Relaxed surfaces of Te7V2PtGa2 (P3m1)

Miller indices refer to the conventional cell with roughly a = 4.0 Å, c = 23.3 Å. A slab's termination, or an adsorbate's site, needn't be the most stable one. Unless it was free, the lattice is the bulk crystal's, which may come from another functional.

A (0001) slab (2 Ga, 1 Pt, 7 Te and 2 V atoms, net moment 4.3 μB), relaxed in r2SCAN+D4 with the first 5 atoms held:
12
Lattice="4.036 0 0 -2.018 3.4953 0 0 0 34.309" pbc="T T F"
Te 2.018 1.165 13.357
Te 0 0 16.128
Pt 0 2.33 17.489
Te 2.018 1.165 18.841
Te 0 0 22.069
Te 2.018 1.165 7.26
V 0 2.33 8.661
Te 0 0 10.336
V 0 2.33 11.895
Ga 0 2.33 23.338
Ga 0 2.33 25.766
Te 0 0 27.038

A (0001) slab (2 Ga, 1 Pt, 7 Te and 2 V atoms, net moment 4.3 μB), relaxed in r2SCAN+D4 with the first 6 atoms held:
12
Lattice="4.036 0 0 -2.018 3.4953 0 0 0 34.3239" pbc="T T F"
Te 0 0 12.24
Te 2.018 1.165 15.483
V 0 2.33 16.891
Te 0 0 18.538
V 0 2.33 20.101
Te 2.018 1.165 21.56
Te 0 0 7.275
Ga 0 2.33 8.547
Ga 0 2.33 10.975
Te 0 0 24.354
Pt 0 2.33 25.705
Te 2.018 1.165 27.079
